Relaxed structures from a DFT study of interstitial H near the interface of amorphous ZrO2 on amorphous Al2O3

They can include metastable forms and reference structures, such as a clean host or a free molecule. Learned potentials proposed many of the starting structures, and made any amorphous part.

A periodic cell (Al52HO158Zr40, charge -1), relaxed in r2SCAN:
251
Lattice="11 0 0 0 11 0 0 0 23.5601" pbc="T T T"
Al 3.24 7.116 0.047
O 0.675 4.502 0.15
Zr 10.972 6.549 0.126
Zr 4.603 2.252 0.425
Zr 1.087 9.452 0.401
O 9.582 3.07 0.543
O 3.678 5.4 0.536
O 7.046 7.223 0.531
O 2.286 0.139 0.577
Zr 8.095 1.772 0.819
O 10.079 8.281 1.05
Zr 4.458 9.967 1.026
Zr 8.003 8.888 1.083
O 1.631 7.52 1.241
O 4.342 7.758 1.389
O 8.559 10.919 1.438
O 7.403 4.962 1.599
O 0.839 1.933 1.675
O 6.279 9.791 1.769
Zr 5.319 5.79 1.864
O 4.31 1.073 1.994
O 4.975 3.669 1.998
O 10.181 5.855 2.12
Zr 10.982 3.804 2.173
O 0.77 9.769 2.413
O 6.926 1.605 2.587
O 3.327 9.864 2.695
Zr 2.08 0.594 2.772
O 1.588 4.31 3.103
Zr 10.628 8.008 3.066
O 8.483 8.926 3.129
Zr 2.946 7.922 3.228
Zr 8.257 5.33 3.405
O 3.913 6.138 3.362
O 6.621 6.697 3.378
Zr 7.405 10.779 3.455
Zr 5.163 2.395 3.596
O 9.474 3.595 3.594
O 1.247 7.023 3.906
O 3.278 1.609 4.121
O 9.053 0.724 4.216
O 6.92 3.912 4.227
O 9.375 6.942 4.406
O 0.969 0.737 4.474
O 6.047 9.567 4.469
Zr 2.631 5.02 4.634
O 4.382 3.927 4.699
Zr 7.445 7.942 4.884
Zr 8.343 2.5 5.049
O 10.898 8.946 4.972
O 3.413 8.415 5.119
O 6.473 1.442 5.157
Zr 10.398 10.822 5.539
O 1.807 3.417 5.679
O 7.513 5.97 5.701
O 8.463 9.653 5.668
Zr 2.323 1.41 5.986
Zr 5.796 4.782 5.988
Zr 10.867 7.166 6.117
Zr 4.751 9.446 6.149
O 1.576 5.939 6.212
O 4.135 0.419 6.273
O 10.023 1.948 6.308
O 10.187 5.184 6.325
O 4.139 5.944 6.438
O 7.706 3.46 6.732
O 6.485 8.302 6.669
O 1.283 10.858 6.788
O 4.861 3.292 7.202
Zr 0.741 4.142 7.266
Zr 5.754 1.439 7.433
O 1.085 8.094 7.493
Zr 8.486 5.263 7.558
Zr 7.806 9.682 7.6
O 9.912 10.459 7.587
O 7.779 0.809 7.675
Zr 2.856 6.899 7.736
O 9.345 7.35 7.66
O 1.578 2.32 7.922
O 5.817 10.377 7.896
O 6.429 5.335 7.973
O 3.756 8.754 7.983
Zr 9.532 1.625 8.288
O 9.98 3.751 8.44
Zr 0.72 9.885 8.483
O 1.59 5.412 8.604
O 3.993 1.051 8.838
Zr 5.135 4.24 9.046
O 6.192 2.44 9.22
O 4.134 6.076 9.392
O 8.422 9.325 9.523
Zr 4.329 10.114 9.521
O 10.962 0.731 9.551
O 8.601 5.618 9.596
Zr 2.258 1.796 9.782
O 2.196 10.47 9.796
O 3.297 3.639 9.898
Zr 9.432 7.479 10.014
O 5.834 8.586 10.119
O 0.072 8.695 10.07
O 8.95 2.215 10.194
O 2.312 7.383 10.302
O 0.851 3.598 10.504
O 5.887 0.044 10.611
Zr 9.665 4.096 10.632
Zr 2.168 5.305 10.609
Zr 4.508 7.332 11.001
Zr 5.657 1.954 11.147
O 5.742 4.105 11.072
O 10.656 6.07 11.117
Zr 7.282 9.69 11.202
O 3.693 9.173 11.41
Zr 10.19 0.911 11.518
O 3.758 1.527 11.469
Zr 1.589 8.962 11.577
O 8.402 7.912 11.68
O 1.337 1.405 11.752
O 8.219 0.393 11.973
O 8.347 4.639 12.194
O 3.491 5.975 12.171
O 6.154 6.666 12.211
O 10.29 2.842 12.318
Al 1.028 3.136 12.293
Al 6.609 4.966 12.288
O 10.959 10.124 12.283
O 1.306 4.851 12.693
Al 0.096 6.134 12.847
Al 2.781 1.147 12.925
O 6.459 2.116 12.992
O 1.272 7.457 12.994
Al 7.34 7.567 13.222
O 6.761 9.267 13.174
O 2.124 10.425 13.389
Al 8.093 1.328 13.587
O 2.281 2.795 13.57
O 9.844 0.763 13.827
Al 2.854 6.514 13.765
O 4.226 0.623 13.92
O 6.731 4.747 14.043
Al 8.545 4.525 14.099
O 10.066 5.557 14.107
H 8.65 7.269 14.116
Al 0.325 10.66 14.056
O 3.522 8.169 14.186
Al 5.603 1.538 14.467
O 8.674 2.804 14.476
Al 3.54 9.984 14.488
O 4.397 5.857 14.722
O 7.01 0.485 14.785
Al 1.746 3.901 14.912
Al 6.742 9.719 14.914
O 6.555 7.491 15.004
O 0.88 1.132 15.086
Al 10.279 2.094 15.076
O 1.969 5.713 15.176
Al 5.524 4.677 15.316
Al 4.796 7.559 15.285
O 0.045 3.681 15.41
O 10.771 9.664 15.386
O 5.295 2.902 15.536
O 5.08 9.546 15.533
O 8.453 5.231 15.949
O 8.151 9.251 15.857
Al 10.355 5.385 16.012
Al 8.161 7.379 15.988
O 2.929 10.667 16.007
O 2.571 3.053 16.207
Al 2.166 1.233 16.28
O 9.941 7.194 16.321
O 9.634 1.227 16.494
Al 9.278 10.445 16.551
Al 0.032 8.505 16.679
O 4.23 7.374 16.941
Al 2.225 6.218 16.954
O 5.896 4.901 17.084
Al 4.298 10.304 17.191
O 5.176 0.798 17.286
Al 5.51 2.455 17.303
O 0.617 5.49 17.324
O 1.589 7.9 17.313
Al 7.761 4.651 17.519
O 7.25 2.845 17.56
O 7.338 7.194 17.646
O 8.002 0.018 17.841
Al 8.547 1.695 17.774
O 10.327 9.734 17.816
O 2.388 1.479 17.988
Al 2.54 3.313 17.992
O 3.151 5.143 18.045
Al 5.605 7.65 18.01
O 9.524 4.261 18.155
O 5.532 9.388 18.217
O 2.957 10.054 18.452
O 4.384 3.147 18.594
Al 4.891 4.984 18.613
Al 2.102 8.624 18.856
Al 6.917 10.211 18.921
Al 0.036 5.029 18.991
O 1.104 3.548 19.058
O 7.578 5.112 19.268
O 9.133 2 19.381
O 5.29 6.592 19.364
Al 7.963 6.925 19.428
Al 10.645 10.365 19.442
Al 2.589 0.486 19.508
O 9.697 6.796 19.588
O 7.639 8.807 19.717
O 0.774 0.632 19.814
Al 8.788 3.811 19.798
O 0.638 8.955 19.817
O 1.08 6.192 20.029
O 2.996 7.893 20.162
O 6.646 0.399 20.286
Al 0.876 2.366 20.378
O 2.656 2.029 20.466
O 5.288 4.431 20.454
Al 10.963 7.489 20.531
Al 3.921 3.204 20.572
O 9.377 10.718 20.589
Al 8.212 1.249 20.729
O 10.25 4.144 20.767
O 3.672 10.633 20.81
Al 2.61 6.272 20.949
O 7.761 3.012 21.043
Al 5.665 6.076 21.176
O 7.232 6.927 21.196
O 2.92 4.512 21.331
Al 7.196 8.661 21.42
Al 3.904 8.854 21.382
Al 5.22 0.268 21.451
O 5 2.212 21.597
O 5.606 9.342 21.698
Al 6.314 3.455 21.834
O 4.27 6.944 21.937
O 0.404 2.376 22.133
O 10.948 7.995 22.242
Al 9.469 10.586 22.334
O 8.425 0.989 22.5
Al 10.299 3.814 22.567
O 6.301 5.055 22.612
O 1.881 6.34 22.61
O 8.324 9.273 22.627
O 9.346 5.46 22.949
O 3.05 8.914 23.036
Al 2.43 4.536 23.099
O 0.002 10.907 23.091
O 5.087 0.348 23.234
O 2.72 2.77 23.442
Al 1.242 1.524 23.499
O 6.546 2.693 23.497
Al 7.683 5.681 23.518

A periodic cell (Al52HO158Zr40, net moment 1 μB), relaxed in r2SCAN:
251
Lattice="11 0 0 0 11 0 0 0 23.5601" pbc="T T T"
O 0.678 4.51 0.132
Al 3.257 7.131 0.066
Zr 10.996 6.559 0.15
Zr 4.595 2.253 0.42
Zr 1.089 9.466 0.38
O 9.58 3.095 0.513
O 3.697 5.404 0.539
O 7.065 7.241 0.522
O 2.284 0.152 0.569
Zr 8.101 1.79 0.819
Zr 4.464 9.977 1.034
O 10.079 8.288 1.05
Zr 8.018 8.907 1.068
O 1.642 7.544 1.26
O 4.356 7.766 1.401
O 8.575 10.935 1.428
O 7.417 4.97 1.598
O 0.825 1.939 1.661
O 6.292 9.808 1.761
Zr 5.328 5.785 1.868
O 4.318 1.071 1.989
O 4.979 3.666 2
O 10.197 5.862 2.111
Zr 10.985 3.805 2.155
O 0.754 9.796 2.396
O 6.939 1.611 2.593
O 3.319 9.867 2.701
Zr 2.071 0.596 2.759
O 1.597 4.312 3.078
Zr 10.633 8.036 3.06
O 8.487 8.933 3.121
Zr 2.952 7.922 3.234
Zr 8.273 5.333 3.403
O 3.918 6.136 3.36
O 6.627 6.691 3.381
Zr 7.414 10.781 3.449
Zr 5.167 2.387 3.59
O 9.483 3.594 3.579
O 1.242 7.039 3.907
O 3.278 1.606 4.11
O 9.06 0.726 4.22
O 6.935 3.916 4.226
O 9.383 6.949 4.399
O 0.972 0.735 4.471
O 6.051 9.568 4.459
Zr 2.645 5.001 4.609
O 4.397 3.92 4.694
Zr 7.45 7.94 4.875
Zr 8.354 2.504 5.043
O 10.903 8.953 4.971
O 3.416 8.394 5.136
O 6.481 1.445 5.162
Zr 10.403 10.822 5.534
O 1.811 3.401 5.658
O 7.528 5.973 5.707
O 8.47 9.648 5.663
Zr 2.331 1.403 5.974
Zr 5.818 4.774 5.978
Zr 10.881 7.149 6.086
Zr 4.763 9.447 6.134
O 1.581 5.923 6.177
O 4.148 0.417 6.26
O 10.039 1.96 6.307
O 10.18 5.171 6.31
O 4.153 5.932 6.428
O 7.718 3.46 6.732
O 6.492 8.301 6.661
O 1.293 10.853 6.786
O 4.877 3.282 7.188
Zr 0.732 4.125 7.226
Zr 5.766 1.431 7.411
O 1.092 8.084 7.466
Zr 8.494 5.259 7.569
Zr 7.81 9.68 7.589
O 9.918 10.452 7.587
O 7.79 0.803 7.666
Zr 2.873 6.901 7.684
O 9.368 7.323 7.684
O 1.563 2.318 7.918
O 5.823 10.369 7.892
O 6.438 5.333 7.975
O 3.762 8.747 7.967
Zr 9.545 1.621 8.28
O 10.001 3.746 8.459
Zr 0.727 9.867 8.461
O 1.573 5.425 8.561
O 3.988 1.03 8.828
Zr 5.137 4.229 9.029
O 6.196 2.429 9.209
O 4.104 6.061 9.39
O 10.974 0.723 9.545
O 8.409 9.281 9.517
Zr 4.327 10.094 9.505
O 8.611 5.599 9.623
Zr 2.262 1.778 9.766
O 3.279 3.631 9.812
O 2.197 10.447 9.792
Zr 9.448 7.462 9.99
O 5.809 8.544 10.131
O 0.068 8.694 10.068
O 8.953 2.193 10.189
O 2.316 7.405 10.297
Zr 2.173 5.297 10.51
O 5.886 0.013 10.6
O 0.884 3.628 10.59
Zr 9.653 4.064 10.648
Zr 4.462 7.321 11.015
Zr 5.665 1.929 11.122
O 5.686 4.077 11.066
O 10.751 6.024 11.081
Zr 7.272 9.656 11.188
O 3.755 1.553 11.439
O 3.691 9.18 11.424
Zr 10.198 0.871 11.507
Zr 1.594 8.983 11.557
O 1.338 1.377 11.739
O 8.411 7.868 11.691
O 8.222 0.347 11.961
O 8.295 4.55 12.191
O 3.375 5.932 12.169
O 6.096 6.619 12.211
O 10.277 2.787 12.325
Al 1.02 3.095 12.336
Al 6.564 4.917 12.286
O 10.957 10.104 12.303
Al 0.13 6.166 12.8
Al 2.797 1.136 12.901
O 6.478 2.1 12.967
O 1.121 4.749 13.043
O 1.288 7.467 12.99
Al 7.3 7.524 13.179
O 6.749 9.23 13.169
O 2.117 10.44 13.419
Al 8.095 1.296 13.562
O 2.285 2.747 13.591
O 4.285 0.578 13.828
O 9.825 0.736 13.847
Al 2.847 6.553 13.791
O 9.8 5.842 13.905
H 9.164 6.656 13.932
O 6.654 4.661 14.043
Al 8.456 4.475 14.125
Al 0.319 10.655 14.079
O 3.567 8.189 14.171
Al 5.61 1.53 14.425
O 8.637 2.773 14.478
Al 3.568 10.002 14.474
O 4.397 5.869 14.698
O 7.009 0.474 14.78
Al 1.618 4.037 14.823
Al 6.763 9.715 14.899
O 6.628 7.44 14.99
O 0.829 1.157 15.118
Al 10.241 2.107 15.084
O 1.974 5.811 15.231
Al 5.439 4.627 15.31
Al 4.829 7.554 15.279
O 10.884 3.812 15.402
O 10.774 9.619 15.396
O 5.222 2.837 15.557
O 5.114 9.524 15.551
O 8.17 9.223 15.849
O 8.394 5.202 15.932
O 3.017 10.795 15.971
Al 8.128 7.382 16.105
Al 2.162 1.325 16.245
O 2.415 3.169 16.183
O 9.896 7.107 16.414
O 9.612 1.229 16.501
Al 10.223 5.198 16.521
Al 9.292 10.436 16.551
Al 0.008 8.452 16.7
O 4.224 7.357 16.927
Al 2.249 6.252 16.983
O 5.837 4.898 17.069
Al 4.311 10.321 17.197
Al 5.478 2.426 17.334
O 1.58 7.915 17.337
O 5.252 0.758 17.443
O 7.221 2.855 17.536
Al 7.64 4.657 17.491
O 0.683 5.501 17.486
O 7.292 7.184 17.687
Al 8.486 1.668 17.751
O 10.315 9.708 17.821
O 7.994 10.99 17.828
O 2.436 1.54 17.955
Al 2.504 3.379 17.975
Al 5.553 7.643 18.044
O 9.546 4.368 18.057
O 3.155 5.166 18.084
O 5.5 9.366 18.246
O 2.937 10.073 18.405
O 4.376 3.163 18.599
Al 4.873 4.978 18.638
Al 2.098 8.651 18.87
Al 6.877 10.234 18.917
O 1.111 3.547 19.118
Al 0.101 5.059 19.17
O 7.588 5.118 19.235
O 9.097 2.065 19.328
O 5.267 6.577 19.384
Al 10.652 10.378 19.428
Al 2.632 0.504 19.463
Al 7.975 6.952 19.451
O 9.709 6.838 19.635
O 7.645 8.838 19.712
O 0.807 0.636 19.756
Al 8.776 3.841 19.768
O 0.645 8.984 19.838
O 1.097 6.238 20.131
O 3.017 7.921 20.16
O 6.66 0.427 20.283
Al 0.936 2.32 20.383
O 2.693 2.008 20.479
O 5.316 4.427 20.461
Al 3.936 3.209 20.579
Al 10.974 7.54 20.585
O 9.404 10.788 20.576
Al 8.222 1.284 20.721
O 10.218 4.246 20.723
O 3.704 10.638 20.769
Al 2.656 6.308 20.986
O 7.799 3.051 21.062
Al 5.673 6.077 21.191
O 7.231 6.942 21.179
O 2.943 4.528 21.333
Al 5.233 0.286 21.447
Al 7.207 8.681 21.416
Al 3.921 8.88 21.382
O 5.02 2.22 21.599
O 5.622 9.359 21.702
Al 6.334 3.464 21.848
O 4.281 6.955 21.942
O 0.386 2.41 22.093
O 0.007 8.055 22.289
Al 9.477 10.623 22.325
O 8.412 1.007 22.495
Al 10.29 3.854 22.54
O 6.322 5.07 22.617
O 1.906 6.352 22.641
O 8.357 9.286 22.605
O 9.364 5.497 22.938
O 3.067 8.927 23.038
Al 2.442 4.546 23.102
O 0.014 10.953 23.076
O 5.073 0.354 23.228
O 2.711 2.775 23.429
Al 1.222 1.532 23.483
O 6.543 2.702 23.507
Al 7.703 5.697 23.526

A periodic cell (Al52HO158Zr40, net moment 1 μB), relaxed in HSE06:
251
Lattice="11 0 0 0 11 0 0 0 23.5601" pbc="T T T"
Al 3.275 7.136 0.098
O 0.704 4.508 0.163
Zr 0.014 6.554 0.188
Zr 4.623 2.232 0.425
Zr 1.091 9.467 0.393
O 9.602 3.08 0.532
O 7.092 7.244 0.516
O 2.283 0.146 0.581
O 3.735 5.412 0.554
Zr 8.119 1.774 0.803
O 10.07 8.276 1.057
Zr 8.017 8.914 1.05
Zr 4.467 9.977 1.063
O 1.641 7.561 1.281
O 4.362 7.759 1.44
O 8.581 10.925 1.377
O 7.412 4.982 1.604
O 0.86 1.953 1.677
O 6.297 9.81 1.756
Zr 5.339 5.77 1.898
O 4.322 1.046 1.987
O 4.987 3.64 2.001
O 10.213 5.845 2.11
Zr 0.007 3.813 2.178
O 0.721 9.833 2.376
O 6.939 1.587 2.536
O 3.29 9.84 2.704
Zr 2.07 0.584 2.761
O 1.595 4.322 3.121
Zr 10.622 8.086 3.06
O 8.477 8.944 3.105
Zr 2.974 7.905 3.271
Zr 8.288 5.343 3.4
O 3.923 6.109 3.373
O 6.641 6.693 3.375
Zr 7.415 10.782 3.456
Zr 5.193 2.341 3.573
O 9.491 3.609 3.573
O 1.226 7.126 3.923
O 9.086 0.734 4.142
O 3.308 1.547 4.119
O 6.955 3.905 4.192
O 9.392 6.965 4.374
O 0.982 0.74 4.46
O 6.051 9.562 4.455
Zr 2.72 4.931 4.63
O 4.442 3.853 4.699
Zr 7.465 7.952 4.853
Zr 8.361 2.486 4.99
O 10.871 8.974 4.968
O 6.527 1.397 5.062
O 3.474 8.368 5.163
Zr 10.391 10.848 5.504
O 8.446 9.713 5.618
O 1.851 3.375 5.683
O 7.553 5.97 5.656
Zr 2.342 1.388 5.962
Zr 5.885 4.716 5.956
Zr 10.958 7.15 6.037
O 1.651 5.912 6.126
Zr 4.797 9.455 6.155
O 4.155 0.424 6.336
O 10 1.907 6.265
O 10.263 5.182 6.29
O 4.198 5.862 6.387
O 6.527 8.32 6.638
O 7.764 3.487 6.657
O 1.28 10.868 6.759
O 4.946 3.265 7.198
Zr 0.788 4.14 7.243
O 1.143 8.089 7.42
Zr 5.736 1.406 7.53
Zr 8.548 5.261 7.486
Zr 2.946 6.879 7.602
O 9.415 7.311 7.618
Zr 7.823 9.717 7.556
O 9.917 10.456 7.566
O 7.771 0.822 7.685
O 1.602 2.309 7.934
O 6.481 5.321 7.915
O 5.836 10.335 7.929
O 3.786 8.727 7.96
Zr 9.568 1.609 8.254
O 10.051 3.724 8.402
Zr 0.742 9.868 8.419
O 1.578 5.483 8.518
O 4.064 1.01 8.966
Zr 5.179 4.286 9.007
O 6.215 2.469 9.237
O 4.116 6.115 9.343
O 10.998 0.718 9.516
O 8.622 5.575 9.513
O 8.366 9.247 9.462
Zr 4.351 10.005 9.565
O 3.323 3.62 9.71
Zr 2.289 1.807 9.795
O 2.201 10.412 9.787
Zr 9.465 7.444 9.882
O 0.078 8.698 10.001
O 8.985 2.197 10.116
O 5.753 8.523 10.229
Zr 2.316 5.342 10.438
O 2.299 7.389 10.51
O 0.896 3.758 10.633
Zr 9.665 4.088 10.582
O 5.868 10.991 10.679
Zr 5.587 1.915 11.082
O 5.606 4.089 11.067
O 10.558 6.079 11.09
Zr 4.396 7.259 11.188
Zr 7.281 9.606 11.169
Zr 10.204 0.903 11.457
O 3.694 1.653 11.495
Zr 1.572 9.048 11.511
O 3.673 9.195 11.475
O 8.435 7.835 11.572
O 1.302 1.473 11.749
O 8.259 0.328 11.923
O 8.296 4.477 12.127
O 10.215 2.786 12.248
Al 6.586 4.823 12.26
O 6.149 6.534 12.268
O 10.96 10.155 12.272
Al 0.908 3.267 12.354
O 3.239 5.93 12.5
Al 10.665 6.311 12.833
Al 2.711 1.257 12.938
O 6.464 2.077 12.911
O 0.922 7.579 13.05
Al 7.538 7.352 13.103
O 6.977 9.093 13.148
O 0.642 4.871 13.26
O 2.104 10.481 13.425
Al 8.117 1.312 13.498
O 2.197 2.949 13.558
O 9.047 6.337 13.709
O 4.215 0.667 13.849
O 9.835 0.76 13.848
H 4.265 5.605 13.777
Al 2.344 6.789 13.77
O 6.659 4.556 14.027
Al 8.445 4.539 14.117
Al 0.31 10.672 14.051
O 3.452 8.153 14.211
Al 5.638 1.497 14.381
O 8.654 2.807 14.44
Al 3.566 10.027 14.446
O 7.029 0.427 14.699
O 4.528 5.737 14.725
Al 6.853 9.649 14.822
Al 1.52 4.114 14.853
O 6.745 7.338 14.915
O 0.864 1.194 15.082
Al 10.228 2.117 15.083
Al 4.879 7.548 15.18
O 1.996 5.859 15.267
Al 5.582 4.49 15.389
O 5.16 9.464 15.376
O 10.808 9.642 15.404
O 10.825 3.833 15.499
O 5.293 2.729 15.627
O 8.22 9.162 15.834
O 8.419 5.19 15.972
O 3.089 10.816 15.982
Al 8.197 7.29 16.07
Al 2.179 1.347 16.232
O 2.383 3.196 16.179
O 9.975 7.071 16.381
O 9.638 1.215 16.497
Al 9.31 10.413 16.544
Al 10.242 5.187 16.618
Al 0.042 8.454 16.697
O 4.302 7.267 16.824
Al 2.286 6.255 17.017
O 5.88 4.865 17.104
Al 4.298 10.314 17.238
Al 5.533 2.348 17.414
O 1.617 7.918 17.356
O 0.719 5.502 17.543
O 5.337 0.67 17.623
O 7.263 2.843 17.581
Al 7.671 4.67 17.552
O 7.351 7.11 17.661
Al 8.535 1.654 17.764
O 10.339 9.696 17.82
O 8.015 10.984 17.803
O 2.478 1.536 17.94
Al 2.522 3.376 17.976
Al 5.603 7.567 17.972
O 9.567 4.383 18.121
O 3.185 5.15 18.095
O 5.498 9.286 18.135
O 2.931 10.066 18.418
O 4.403 3.139 18.599
Al 4.892 4.947 18.662
Al 6.8 10.272 18.834
Al 2.095 8.649 18.907
O 1.135 3.534 19.134
Al 0.137 5.043 19.224
O 9.141 2.046 19.34
O 7.606 5.113 19.288
O 5.29 6.563 19.352
Al 10.658 10.372 19.432
Al 2.638 0.506 19.469
Al 7.983 6.968 19.457
O 7.59 8.86 19.645
O 0.816 0.637 19.745
O 9.711 6.863 19.673
Al 8.794 3.825 19.8
O 0.645 8.981 19.861
O 1.103 6.236 20.18
O 3.019 7.916 20.183
O 6.656 0.411 20.273
Al 0.943 2.312 20.401
O 2.701 2.003 20.478
O 5.297 4.429 20.467
Al 3.929 3.211 20.615
Al 10.981 7.542 20.625
O 9.413 10.766 20.581
Al 8.225 1.255 20.707
O 10.241 4.218 20.754
O 3.704 10.632 20.766
O 7.78 3.013 21.027
Al 2.67 6.309 21.03
Al 5.7 6.085 21.18
O 7.23 6.988 21.16
O 2.941 4.525 21.364
Al 7.21 8.728 21.362
Al 3.929 8.875 21.401
Al 5.234 0.274 21.451
O 5.022 2.22 21.614
O 5.622 9.37 21.689
Al 6.348 3.454 21.848
O 4.298 6.947 21.941
O 0.422 2.407 22.117
O 0.039 8.047 22.325
Al 9.484 10.623 22.336
O 8.431 1.015 22.478
Al 10.323 3.847 22.58
O 6.385 5.07 22.577
O 8.349 9.293 22.585
O 1.928 6.349 22.683
O 9.395 5.491 22.96
Al 2.468 4.547 23.136
O 3.093 8.923 23.063
O 0.027 10.939 23.073
O 5.057 0.336 23.23
O 2.75 2.775 23.449
Al 1.247 1.538 23.508
O 6.556 2.692 23.5
Al 7.727 5.699 23.537
